Relaxed structures from a DFT study of these cases:
- the reaction RuO4 → RuO4* (in which the surface's Si-N bond parts) at a full inhibitor layer of CF3COOH (bound by CF3COOH + NH2* → C2O2F3* + NH3; 3.4 per nm²), less one molecule per cell, on amorphous Si3N4 with 4.3 NH2 and 4.3 NH per nm²
- RuO4 adsorbed on a full inhibitor layer of CF3COOH (bound by CF3COOH + NH2* → C2O2F3* + NH3; 3.4 per nm²), less one molecule per cell, on amorphous Si3N4 with 4.3 NH2 and 4.3 NH per nm²
- the reaction RuO4 → RuO4* (in which the surface's Si-N bond parts) at a full inhibitor layer of CF3COOH (bound by CF3COOH + NH2* → C2O2F3* + NH3; 3.4 per nm²) on amorphous Si3N4 with 4.3 NH2 and 4.3 NH per nm²
- RuO4 adsorbed on a full inhibitor layer of CF3COOH (bound by CF3COOH + NH2* → C2O2F3* + NH3; 3.4 per nm²) on amorphous Si3N4 with 4.3 NH2 and 4.3 NH per nm²

They can include metastable forms and reference structures, such as a clean host or a free molecule. Learned potentials proposed many of the starting structures, and made any amorphous part.

A slab (C8F12H20N42O12RuSi31), relaxed in r2SCAN+rVV10 with the first 39 atoms held:
126
Lattice="10.7284 0 0 0.5929 10.8538 0 0 0 25" pbc="T T F"
H 2.188 4.547 6
H 5.754 2.33 6.18
H 10.494 4.261 6.169
H 3.997 7.335 6.398
H 6.981 8.052 6.418
H 3.483 2.948 6.589
H 6.258 10.457 6.727
H 5.228 4.859 6.786
Si 1.007 4.577 6.898
H 1.956 8.568 7.009
H 10.335 1.802 7.179
N 3.734 6.919 7.282
Si 5.192 1.868 7.478
N 3.711 2.662 7.536
N 8.811 6.255 7.483
H 2.967 10.382 7.474
N 5.474 0.144 7.553
H 8.732 0.884 7.606
H 11.187 8.916 7.608
N 0.959 6.191 7.706
Si 7.428 7.49 7.714
N 8.138 0.096 7.828
Si 4.791 5.75 7.882
Si 2.231 7.385 7.867
N 10.335 8.554 8.019
N 1.193 3.546 8.275
Si 10.277 6.88 8.401
N 3.258 10.443 8.433
Si 10.619 2.415 8.501
N 6.178 6.616 8.522
Si 6.697 0.455 8.707
N 6.376 2.136 8.839
Si 2.889 3.427 8.774
Si 9.291 9.658 8.783
Si 8.696 4.95 8.914
N 7.897 8.588 8.904
N 9.094 3.269 8.985
N 3.942 4.813 9.137
N 2.371 7.853 9.543
Si 2.263 0.798 9.615
N 0.542 1.149 9.575
Si 3.477 9.264 9.639
Si 7.491 3.033 9.842
N 9.804 5.957 9.785
N 7.269 4.74 9.885
N 3.096 2.262 9.988
N 4.973 8.644 10.035
Si 6.632 8.914 10.034
Si 6.415 6.197 10.213
N 7.103 10.527 10.338
N 9.645 10.527 10.312
Si 3.934 5.092 10.828
N 3.413 10.566 10.811
Si 10.522 0.269 10.908
Si 1.957 7.079 11.102
N 7.04 7.581 11.074
N 5.003 6.296 11.234
N 2.299 5.345 11.26
N 7.753 2.467 11.476
Si 10.03 5.752 11.45
Si 8.427 10.313 11.5
Si 3.676 2.451 11.605
N 4.661 3.799 11.647
Si 4.685 7.944 11.648
N 0.955 9.677 11.607
N 11.104 7.057 11.75
N 10.526 4.111 11.813
N 4.745 1.252 12.184
N 3.016 7.999 12.152
N 10.478 1.365 12.293
Si 9.413 2.787 12.33
Si 1.446 4.224 12.28
N 8.941 8.834 12.345
Si 4.368 10.699 12.265
Si 10.623 8.571 12.431
Si 6.447 1.695 12.489
N 2.215 2.699 12.525
N 8.71 5.999 12.498
Si 7.924 7.473 12.494
H 4.882 4.117 12.589
N 5.266 9.275 12.621
N 7.401 0.357 12.883
Si 2.116 9.366 12.862
Si 1.288 1.393 13.182
H 8.602 5.32 13.253
N 2.925 10.838 13.313
H 5.485 9.141 13.602
H 7.825 10.639 13.701
O 6.242 2.634 13.903
N 9.008 3.352 13.881
O 1.392 4.928 13.852
O 6.952 7.521 13.876
N 0.82 8.839 13.873
O 3.595 5.407 14.026
H 9.774 3.707 14.44
C 2.463 5.444 14.427
H 8.36 2.875 14.484
H 0.854 8.275 14.707
O 0.852 1.817 14.76
C 5.886 2.009 15.027
C 7.263 7.085 15.098
O 5.688 0.832 15.159
O 8.523 9.404 15.342
O 8.159 6.354 15.402
O 2.954 2.288 15.459
C 1.776 2.184 15.646
F 5.584 8.689 15.735
O 8.855 1.079 15.839
C 2.139 6.154 15.763
F 2.746 7.349 15.794
F 5.15 4.084 15.93
F 0.827 6.354 15.939
C 5.854 2.993 16.216
C 6.273 7.619 16.166
F 7.122 3.376 16.48
F 5.4 6.665 16.488
Ru 9.321 10.378 16.473
F 0.202 3.48 16.843
F 2.596 5.422 16.779
O 10.846 9.74 16.774
C 1.12 2.511 17.006
F 5.359 2.414 17.297
F 6.938 7.967 17.266
F 0.501 1.431 17.506
F 2.024 2.917 17.881
O 8.439 10.427 17.899

A slab (C8F12H20N42O12RuSi31), relaxed in r2SCAN+rVV10 with the first 39 atoms held:
126
Lattice="10.7284 0 0 0.5929 10.8538 0 0 0 25" pbc="T T F"
H 2.188 4.547 6
H 5.754 2.33 6.18
H 10.494 4.261 6.169
H 3.997 7.335 6.398
H 6.981 8.052 6.418
H 3.483 2.948 6.589
H 6.258 10.457 6.727
H 5.228 4.859 6.786
Si 1.007 4.577 6.898
H 1.956 8.568 7.009
H 10.335 1.802 7.179
N 3.734 6.919 7.282
Si 5.192 1.868 7.478
N 3.711 2.662 7.536
N 8.811 6.255 7.483
H 2.967 10.382 7.474
N 5.474 0.144 7.553
H 8.732 0.884 7.606
H 11.187 8.916 7.608
N 0.959 6.191 7.706
Si 7.428 7.49 7.714
N 8.138 0.096 7.828
Si 4.791 5.75 7.882
Si 2.231 7.385 7.867
N 10.335 8.554 8.019
N 1.193 3.546 8.275
Si 10.277 6.88 8.401
N 3.258 10.443 8.433
Si 10.619 2.415 8.501
N 6.178 6.616 8.522
Si 6.697 0.455 8.707
N 6.376 2.136 8.839
Si 2.889 3.427 8.774
Si 9.291 9.658 8.783
Si 8.696 4.95 8.914
N 7.897 8.588 8.904
N 9.094 3.269 8.985
N 3.942 4.813 9.137
N 2.371 7.853 9.543
Si 2.263 0.798 9.613
N 0.543 1.134 9.555
Si 3.48 9.262 9.638
Si 7.495 3.034 9.825
N 9.801 5.958 9.785
N 7.269 4.741 9.879
N 3.076 2.27 10.004
N 4.98 8.646 10.033
Si 6.638 8.924 10.04
Si 6.42 6.199 10.215
N 9.651 10.514 10.311
N 7.11 10.537 10.351
Si 3.928 5.09 10.827
N 3.421 10.566 10.805
Si 10.533 0.248 10.893
Si 1.952 7.075 11.107
N 7.036 7.592 11.089
N 5.008 6.288 11.232
N 2.296 5.341 11.274
N 7.772 2.457 11.437
Si 10.021 5.754 11.451
Si 8.439 10.33 11.519
Si 3.657 2.453 11.627
N 4.65 3.794 11.633
Si 4.691 7.936 11.639
N 0.97 9.673 11.628
N 10.516 4.122 11.832
N 11.096 7.054 11.753
N 3.029 7.988 12.141
N 4.74 1.257 12.207
N 10.487 1.365 12.244
Si 9.422 2.768 12.292
Si 1.439 4.236 12.315
Si 4.371 10.696 12.257
N 8.964 8.858 12.357
Si 6.447 1.728 12.464
N 8.675 5.993 12.477
Si 7.945 7.504 12.494
Si 10.641 8.571 12.459
N 2.21 2.703 12.584
H 4.918 4.111 12.561
N 5.271 9.269 12.619
N 7.388 0.39 12.891
Si 2.138 9.339 12.878
Si 1.264 1.377 13.187
H 8.561 5.339 13.245
N 2.927 10.839 13.303
H 5.452 9.115 13.605
O 6.232 2.841 13.718
H 8.013 10.81 13.803
N 9.031 3.22 13.9
O 1.367 4.924 13.887
N 0.867 8.783 13.884
O 7.092 7.614 13.964
O 3.595 5.22 14.12
H 9.76 3.726 14.388
H 8.671 2.501 14.514
C 2.47 5.251 14.541
H 0.881 8.183 14.694
O 0.869 1.756 14.781
C 6.376 2.606 15.011
F 6.444 4.998 15.078
C 7.82 7.631 15.081
O 9.756 0.483 15.161
O 8.99 7.386 15.172
O 3.696 8.729 15.204
C 10.612 1.238 15.517
O 6.576 1.546 15.535
C 6.275 3.908 15.838
C 2.159 5.647 16.002
F 6.524 9.347 16.021
F 1.115 6.49 16.074
O 3.608 0.425 16.151
C 6.972 8.093 16.283
F 5.074 3.977 16.423
F 5.909 7.308 16.47
Ru 3.474 9.804 16.497
F 3.207 6.231 16.572
F 1.853 4.546 16.695
O 1.822 10.021 16.739
F 7.21 3.914 16.787
C 10.627 1.85 16.936
F 10.105 3.094 16.853
F 1.131 1.952 17.439
F 7.689 8.126 17.39
F 9.88 1.14 17.765
O 4.149 9.155 17.891

A slab (C8F12H20N42O12RuSi31), relaxed in r2SCAN+rVV10 with the first 39 atoms held:
126
Lattice="10.7284 0 0 0.5929 10.8538 0 0 0 25" pbc="T T F"
H 2.188 4.547 6
H 5.754 2.33 6.18
H 10.494 4.261 6.169
H 3.997 7.335 6.398
H 6.981 8.052 6.418
H 3.483 2.948 6.589
H 6.258 10.457 6.727
H 5.228 4.859 6.786
Si 1.007 4.577 6.898
H 1.956 8.568 7.009
H 10.335 1.802 7.179
N 3.734 6.919 7.282
Si 5.192 1.868 7.478
N 3.711 2.662 7.536
N 8.811 6.255 7.483
H 2.967 10.382 7.474
N 5.474 0.144 7.553
H 8.732 0.884 7.606
H 11.187 8.916 7.608
N 0.959 6.191 7.706
Si 7.428 7.49 7.714
N 8.138 0.096 7.828
Si 4.791 5.75 7.882
Si 2.231 7.385 7.867
N 10.335 8.554 8.019
N 1.193 3.546 8.275
Si 10.277 6.88 8.401
N 3.258 10.443 8.433
Si 10.619 2.415 8.501
N 6.178 6.616 8.522
Si 6.697 0.455 8.707
N 6.376 2.136 8.839
Si 2.889 3.427 8.774
Si 9.291 9.658 8.783
Si 8.696 4.95 8.914
N 7.897 8.588 8.904
N 9.094 3.269 8.985
N 3.942 4.813 9.137
N 2.371 7.853 9.543
Si 2.263 0.798 9.616
N 0.542 1.149 9.574
Si 3.477 9.264 9.64
Si 7.492 3.033 9.841
N 9.804 5.957 9.784
N 7.269 4.74 9.884
N 3.094 2.263 9.99
N 4.973 8.644 10.036
Si 6.632 8.915 10.033
Si 6.415 6.197 10.212
N 7.103 10.527 10.339
N 9.644 10.528 10.312
Si 3.934 5.091 10.828
N 3.414 10.566 10.811
Si 10.522 0.269 10.907
Si 1.957 7.078 11.102
N 7.038 7.582 11.075
N 5.003 6.295 11.234
N 2.299 5.344 11.259
Si 10.03 5.75 11.449
N 7.754 2.468 11.475
Si 8.427 10.316 11.501
Si 3.675 2.45 11.608
N 4.661 3.798 11.647
Si 4.686 7.943 11.648
N 0.955 9.676 11.605
N 11.104 7.056 11.748
N 10.527 4.111 11.815
N 4.744 1.253 12.187
N 3.017 7.998 12.15
N 10.478 1.363 12.292
Si 9.414 2.786 12.329
Si 1.447 4.225 12.283
N 8.942 8.835 12.345
Si 4.368 10.699 12.266
Si 10.623 8.57 12.428
Si 6.448 1.699 12.488
N 2.215 2.699 12.533
N 8.707 5.996 12.491
Si 7.927 7.474 12.491
H 4.882 4.118 12.589
N 5.265 9.274 12.624
N 7.402 0.362 12.883
Si 2.116 9.364 12.859
Si 1.286 1.391 13.185
H 8.608 5.324 13.252
N 2.923 10.836 13.312
H 5.478 9.138 13.607
H 7.824 10.645 13.703
O 6.245 2.645 13.898
N 9.011 3.347 13.883
O 1.396 4.933 13.853
O 6.964 7.521 13.88
N 0.822 8.834 13.869
O 3.601 5.409 14.018
H 9.781 3.698 14.44
C 2.469 5.452 14.421
H 8.372 2.86 14.489
H 0.854 8.269 14.702
O 0.837 1.812 14.762
C 5.895 2.023 15.026
C 7.317 7.12 15.102
O 5.698 0.846 15.16
O 8.258 6.447 15.401
O 8.509 9.468 15.355
O 2.942 2.223 15.485
C 1.759 2.163 15.656
C 2.154 6.171 15.755
F 2.778 7.356 15.784
F 5.595 8.667 15.757
F 0.844 6.39 15.929
O 8.753 1.154 15.961
F 5.045 4.041 15.952
C 5.85 3.014 16.21
C 6.309 7.609 16.173
F 7.09 3.505 16.414
F 5.459 6.624 16.471
Ru 9.33 10.41 16.495
O 10.901 9.835 16.654
F 0.209 3.536 16.799
F 2.598 5.436 16.775
C 1.098 2.546 17
F 5.453 2.404 17.315
F 6.958 7.954 17.284
F 0.444 1.501 17.527
F 2.004 2.953 17.872
O 8.546 10.319 17.975

A slab (C8F12H20N42O8Si31), relaxed in r2SCAN+rVV10 with the first 39 atoms held:
121
Lattice="10.7284 0 0 0.5929 10.8538 0 0 0 25" pbc="T T F"
H 2.188 4.547 6
H 5.754 2.33 6.18
H 10.494 4.261 6.169
H 3.997 7.335 6.398
H 6.981 8.052 6.418
H 3.483 2.948 6.589
H 6.258 10.457 6.727
H 5.228 4.859 6.786
Si 1.007 4.577 6.898
H 1.956 8.568 7.009
H 10.335 1.802 7.179
N 3.734 6.919 7.282
Si 5.192 1.868 7.478
N 3.711 2.662 7.536
N 8.811 6.255 7.483
H 2.967 10.382 7.474
N 5.474 0.144 7.553
H 8.732 0.884 7.606
H 11.187 8.916 7.608
N 0.959 6.191 7.706
Si 7.428 7.49 7.714
N 8.138 0.096 7.828
Si 4.791 5.75 7.882
Si 2.231 7.385 7.867
N 10.335 8.554 8.019
N 1.193 3.546 8.275
Si 10.277 6.88 8.401
N 3.258 10.443 8.433
Si 10.619 2.415 8.501
N 6.178 6.616 8.522
Si 6.697 0.455 8.707
N 6.376 2.136 8.839
Si 2.889 3.427 8.774
Si 9.291 9.658 8.783
Si 8.696 4.95 8.914
N 7.897 8.588 8.904
N 9.094 3.269 8.985
N 3.942 4.813 9.137
N 2.371 7.853 9.543
Si 2.263 0.798 9.613
N 0.543 1.146 9.569
Si 3.476 9.264 9.64
Si 7.49 3.034 9.838
N 9.804 5.957 9.786
N 7.27 4.741 9.885
N 3.092 2.263 9.988
N 4.974 8.649 10.04
Si 6.634 8.916 10.035
Si 6.415 6.198 10.213
N 7.107 10.528 10.341
N 9.648 10.529 10.307
Si 3.931 5.093 10.829
N 3.411 10.567 10.81
Si 10.527 0.263 10.903
Si 1.954 7.08 11.106
N 7.039 7.583 11.078
N 5.002 6.296 11.232
N 2.296 5.344 11.262
N 7.749 2.469 11.473
Si 10.03 5.753 11.453
Si 8.435 10.317 11.499
Si 3.673 2.451 11.603
N 4.659 3.8 11.647
Si 4.684 7.943 11.648
N 0.959 9.675 11.612
N 10.522 4.11 11.82
N 11.102 7.058 11.756
N 4.744 1.25 12.17
N 3.018 7.998 12.151
N 10.477 1.365 12.277
Si 9.409 2.779 12.321
Si 1.444 4.224 12.286
N 8.951 8.845 12.344
Si 4.367 10.699 12.262
Si 10.63 8.573 12.449
Si 6.441 1.696 12.479
N 2.217 2.698 12.532
N 8.706 6 12.499
Si 7.939 7.487 12.486
H 4.873 4.12 12.59
N 5.262 9.272 12.632
N 7.406 0.366 12.881
Si 2.121 9.365 12.867
Si 1.283 1.389 13.175
H 8.571 5.291 13.22
N 2.928 10.841 13.313
H 5.411 9.13 13.626
H 7.852 10.67 13.715
O 6.23 2.627 13.899
N 8.992 3.33 13.882
O 1.386 4.917 13.86
O 7 7.538 13.899
N 0.837 8.835 13.881
O 3.594 5.369 14.03
C 2.466 5.405 14.444
H 8.319 2.855 14.46
H 9.77 3.629 14.458
O 0.787 1.8 14.732
H 0.832 8.292 14.728
C 5.815 1.989 14.999
O 5.557 0.821 15.092
C 7.585 7.657 15.09
O 8.763 7.656 15.307
O 2.822 2.306 15.59
C 1.638 2.163 15.688
C 2.158 6.063 15.809
F 5.596 8.719 15.83
F 0.865 6.38 15.948
F 2.877 7.183 15.94
F 5.139 4.06 15.964
C 5.813 2.943 16.212
C 6.517 7.806 16.196
F 5.893 6.64 16.385
F 7.101 3.282 16.467
F 10.747 3.479 16.785
F 2.494 5.225 16.793
C 0.855 2.44 16.99
F 0.118 1.381 17.336
F 5.321 2.353 17.285
F 7.066 8.194 17.335
F 1.67 2.742 17.986

A slab (C8F12H20N42O8Si31), relaxed in r2SCAN+rVV10 with the first 39 atoms held:
121
Lattice="10.7284 0 0 0.5929 10.8538 0 0 0 25" pbc="T T F"
H 2.188 4.547 6
H 5.754 2.33 6.18
H 10.494 4.261 6.169
H 3.997 7.335 6.398
H 6.981 8.052 6.418
H 3.483 2.948 6.589
H 6.258 10.457 6.727
H 5.228 4.859 6.786
Si 1.007 4.577 6.898
H 1.956 8.568 7.009
H 10.335 1.802 7.179
N 3.734 6.919 7.282
Si 5.192 1.868 7.478
N 3.711 2.662 7.536
N 8.811 6.255 7.483
H 2.967 10.382 7.474
N 5.474 0.144 7.553
H 8.732 0.884 7.606
H 11.187 8.916 7.608
N 0.959 6.191 7.706
Si 7.428 7.49 7.714
N 8.138 0.096 7.828
Si 4.791 5.75 7.882
Si 2.231 7.385 7.867
N 10.335 8.554 8.019
N 1.193 3.546 8.275
Si 10.277 6.88 8.401
N 3.258 10.443 8.433
Si 10.619 2.415 8.501
N 6.178 6.616 8.522
Si 6.697 0.455 8.707
N 6.376 2.136 8.839
Si 2.889 3.427 8.774
Si 9.291 9.658 8.783
Si 8.696 4.95 8.914
N 7.897 8.588 8.904
N 9.094 3.269 8.985
N 3.942 4.813 9.137
N 2.371 7.853 9.543
Si 2.263 0.798 9.614
N 0.543 1.146 9.567
Si 3.477 9.264 9.639
Si 7.488 3.033 9.843
N 9.801 5.959 9.788
N 7.272 4.742 9.89
N 3.09 2.266 9.99
N 4.975 8.645 10.03
Si 6.634 8.917 10.034
Si 6.417 6.199 10.213
N 7.107 10.528 10.338
N 9.649 10.528 10.306
Si 3.936 5.092 10.831
N 3.409 10.565 10.809
Si 10.524 0.269 10.902
Si 1.961 7.076 11.104
N 7.043 7.582 11.075
N 5.006 6.296 11.237
N 2.303 5.342 11.267
N 7.738 2.47 11.481
Si 10.034 5.752 11.455
Si 8.435 10.312 11.497
Si 3.673 2.453 11.606
Si 4.688 7.947 11.64
N 0.96 9.681 11.611
N 4.658 3.802 11.658
N 11.11 7.056 11.747
N 10.523 4.105 11.808
N 3.023 8 12.147
N 4.744 1.25 12.161
N 10.473 1.369 12.276
Si 9.398 2.782 12.327
Si 1.442 4.218 12.281
N 8.96 8.84 12.341
Si 4.367 10.701 12.26
Si 10.637 8.57 12.434
Si 6.438 1.682 12.491
N 2.218 2.696 12.537
N 8.735 6.019 12.528
Si 7.941 7.489 12.49
H 4.883 4.121 12.6
N 5.267 9.278 12.615
N 7.4 0.349 12.878
Si 2.125 9.365 12.861
Si 1.277 1.388 13.173
H 8.535 5.283 13.208
N 2.926 10.842 13.312
H 5.493 9.166 13.596
H 7.862 10.651 13.715
O 6.212 2.568 13.94
N 8.963 3.326 13.872
O 1.367 4.896 13.859
O 7.059 7.653 13.921
N 0.843 8.819 13.875
O 3.553 5.424 14.123
H 8.12 3.067 14.355
H 9.7 3.549 14.527
C 2.409 5.398 14.493
O 0.759 1.789 14.725
O 6.81 5.538 14.697
H 0.885 8.245 14.701
C 6.679 6.721 14.795
O 5.475 0.722 15.027
C 5.767 1.885 15.004
O 2.784 2.22 15.639
F 5.125 8.315 15.625
C 1.597 2.096 15.712
C 2.013 5.987 15.868
F 0.694 6.211 15.967
C 6.045 7.414 16.023
F 5.015 3.854 16.125
F 2.641 7.152 16.06
C 5.762 2.767 16.272
F 7.035 3.153 16.515
F 6.994 8.072 16.702
F 10.661 3.335 16.839
F 2.371 5.146 16.839
F 5.466 6.541 16.827
C 0.797 2.313 17.015
F 0.088 1.222 17.32
F 5.333 2.076 17.317
F 1.596 2.604 18.027

A slab (C6F9H22N43O10RuSi31), relaxed in r2SCAN+rVV10 with the first 39 atoms held:
122
Lattice="10.7284 0 0 0.5929 10.8538 0 0 0 25" pbc="T T F"
H 2.188 4.547 6
H 5.754 2.33 6.18
H 10.494 4.261 6.169
H 3.997 7.335 6.398
H 6.981 8.052 6.418
H 3.483 2.948 6.589
H 6.258 10.457 6.727
H 5.228 4.859 6.786
Si 1.007 4.577 6.898
H 1.956 8.568 7.009
H 10.335 1.802 7.179
N 3.734 6.919 7.282
Si 5.192 1.868 7.478
N 3.711 2.662 7.536
N 8.811 6.255 7.483
H 2.967 10.382 7.474
N 5.474 0.144 7.553
H 8.732 0.884 7.606
H 11.187 8.916 7.608
N 0.959 6.191 7.706
Si 7.428 7.49 7.714
N 8.138 0.096 7.828
Si 4.791 5.75 7.882
Si 2.231 7.385 7.867
N 10.335 8.554 8.019
N 1.193 3.546 8.275
Si 10.277 6.88 8.401
N 3.258 10.443 8.433
Si 10.619 2.415 8.501
N 6.178 6.616 8.522
Si 6.697 0.455 8.707
N 6.376 2.136 8.839
Si 2.889 3.427 8.774
Si 9.291 9.658 8.783
Si 8.696 4.95 8.914
N 7.897 8.588 8.904
N 9.094 3.269 8.985
N 3.942 4.813 9.137
N 2.371 7.853 9.543
Si 2.259 0.795 9.614
N 0.537 1.137 9.562
Si 3.484 9.263 9.634
N 9.801 5.957 9.79
Si 7.498 3.028 9.85
N 7.274 4.741 9.89
N 3.082 2.258 9.989
N 4.978 8.638 10.028
Si 6.639 8.917 10.037
Si 6.422 6.197 10.213
N 7.099 10.53 10.342
N 9.639 10.513 10.318
Si 3.934 5.095 10.827
N 3.416 10.562 10.809
Si 10.52 0.261 10.896
Si 1.954 7.073 11.098
N 7.056 7.582 11.078
N 5.012 6.293 11.241
N 2.299 5.344 11.269
N 7.794 2.47 11.471
Si 10.024 5.751 11.458
Si 8.412 10.34 11.516
Si 3.682 2.445 11.604
N 4.656 3.791 11.591
Si 4.685 7.942 11.635
N 0.954 9.679 11.618
N 11.1 7.057 11.743
N 10.517 4.117 11.837
N 3.021 7.987 12.146
N 4.744 1.26 12.224
N 10.497 1.353 12.27
Si 9.423 2.761 12.312
Si 1.447 4.221 12.288
Si 4.379 10.706 12.258
Si 10.629 8.568 12.43
N 8.948 8.86 12.383
N 2.22 2.699 12.538
H 5.034 4.035 12.505
N 8.728 6.026 12.539
Si 7.933 7.5 12.506
Si 6.45 1.785 12.583
N 5.265 9.271 12.608
Si 2.132 9.357 12.845
N 7.368 0.38 12.885
Si 1.295 1.381 13.172
H 8.526 5.332 13.255
N 2.932 10.827 13.311
H 5.488 9.132 13.585
H 8.031 10.774 13.78
N 6.178 2.826 13.884
N 9.039 3.194 13.923
O 1.388 4.911 13.866
O 6.992 7.601 13.917
N 0.861 8.778 13.874
H 6.836 3.508 14.226
O 3.599 5.304 14.153
H 5.33 2.765 14.429
H 9.777 3.671 14.425
H 8.644 2.487 14.53
C 2.452 5.348 14.511
H 0.984 8.054 14.565
O 0.821 1.766 14.749
O 7.131 5.579 14.934
C 6.775 6.721 14.884
O 9.633 10.842 15.339
O 2.863 2.25 15.608
O 9.354 8.098 15.616
F 5.112 8.289 15.592
C 1.677 2.115 15.702
C 2.087 5.978 15.878
F 0.768 6.162 16.026
F 2.676 7.176 15.986
C 5.979 7.365 16.045
Ru 9.895 9.519 16.355
F 5.314 6.446 16.724
F 10.818 3.461 16.812
O 0.786 9.378 16.785
F 2.522 5.2 16.869
F 6.824 7.986 16.883
C 0.902 2.403 17.009
F 0.133 1.362 17.363
O 8.995 9.751 17.754
F 1.724 2.678 18.007

A slab (C6F9H22N43O10RuSi31), relaxed in r2SCAN+rVV10 with the first 39 atoms held:
122
Lattice="10.7284 0 0 0.5929 10.8538 0 0 0 25" pbc="T T F"
H 2.188 4.547 6
H 5.754 2.33 6.18
H 10.494 4.261 6.169
H 3.997 7.335 6.398
H 6.981 8.052 6.418
H 3.483 2.948 6.589
H 6.258 10.457 6.727
H 5.228 4.859 6.786
Si 1.007 4.577 6.898
H 1.956 8.568 7.009
H 10.335 1.802 7.179
N 3.734 6.919 7.282
Si 5.192 1.868 7.478
N 3.711 2.662 7.536
N 8.811 6.255 7.483
H 2.967 10.382 7.474
N 5.474 0.144 7.553
H 8.732 0.884 7.606
H 11.187 8.916 7.608
N 0.959 6.191 7.706
Si 7.428 7.49 7.714
N 8.138 0.096 7.828
Si 4.791 5.75 7.882
Si 2.231 7.385 7.867
N 10.335 8.554 8.019
N 1.193 3.546 8.275
Si 10.277 6.88 8.401
N 3.258 10.443 8.433
Si 10.619 2.415 8.501
N 6.178 6.616 8.522
Si 6.697 0.455 8.707
N 6.376 2.136 8.839
Si 2.889 3.427 8.774
Si 9.291 9.658 8.783
Si 8.696 4.95 8.914
N 7.897 8.588 8.904
N 9.094 3.269 8.985
N 3.942 4.813 9.137
N 2.371 7.853 9.543
Si 2.262 0.796 9.612
N 0.54 1.135 9.556
Si 3.482 9.264 9.636
Si 7.498 3.026 9.847
N 9.803 5.957 9.791
N 7.274 4.74 9.893
N 3.082 2.26 9.989
N 4.977 8.64 10.033
Si 6.638 8.917 10.037
Si 6.419 6.196 10.212
N 7.1 10.529 10.342
N 9.642 10.517 10.314
Si 3.928 5.099 10.825
N 3.418 10.565 10.809
Si 10.526 0.255 10.889
Si 1.951 7.081 11.107
N 7.054 7.579 11.073
N 5.01 6.294 11.245
N 2.297 5.349 11.275
N 7.795 2.46 11.464
Si 10.028 5.755 11.46
Si 8.418 10.347 11.512
Si 3.682 2.445 11.602
N 4.656 3.794 11.591
Si 4.681 7.945 11.64
N 0.96 9.673 11.609
N 10.517 4.12 11.844
N 11.098 7.061 11.755
N 4.747 1.26 12.215
N 3.021 7.992 12.154
N 10.499 1.354 12.255
Si 9.423 2.755 12.307
Si 1.447 4.224 12.295
Si 4.38 10.706 12.261
Si 10.628 8.579 12.442
N 8.944 8.862 12.373
N 2.221 2.698 12.54
H 5.017 4.068 12.499
N 8.733 6.031 12.544
Si 7.934 7.503 12.494
Si 6.45 1.776 12.575
N 5.271 9.272 12.614
N 7.399 0.394 12.895
Si 2.125 9.362 12.858
Si 1.29 1.379 13.163
H 8.49 5.315 13.223
N 2.935 10.833 13.31
H 5.47 9.15 13.599
H 7.939 10.714 13.751
N 6.182 2.781 13.916
N 9.028 3.179 13.92
O 1.404 4.871 13.891
O 7.018 7.612 13.925
N 0.845 8.818 13.879
H 6.821 3.507 14.206
O 3.632 5.13 14.206
H 5.249 2.915 14.279
H 9.763 3.663 14.42
H 8.655 2.457 14.526
C 2.493 5.124 14.592
O 0.767 1.71 14.735
H 0.923 8.192 14.665
O 7.013 5.537 14.841
C 6.73 6.7 14.842
O 5.15 0.216 15.315
F 4.803 7.899 15.532
C 1.572 1.986 15.748
O 2.727 2.304 15.697
C 5.946 7.356 16
O 7.713 0.962 16.053
C 2.14 5.487 16.054
F 1.894 6.816 16.125
Ru 6.086 0.969 16.507
F 1.038 4.852 16.476
F 6.675 8.346 16.542
O 5.553 2.53 16.818
F 3.137 5.206 16.873
F 5.651 6.48 16.939
F 10.345 2.445 17.033
C 0.805 1.826 17.082
F 0.586 0.522 17.309
O 5.936 0.081 17.924
F 1.503 2.323 18.094
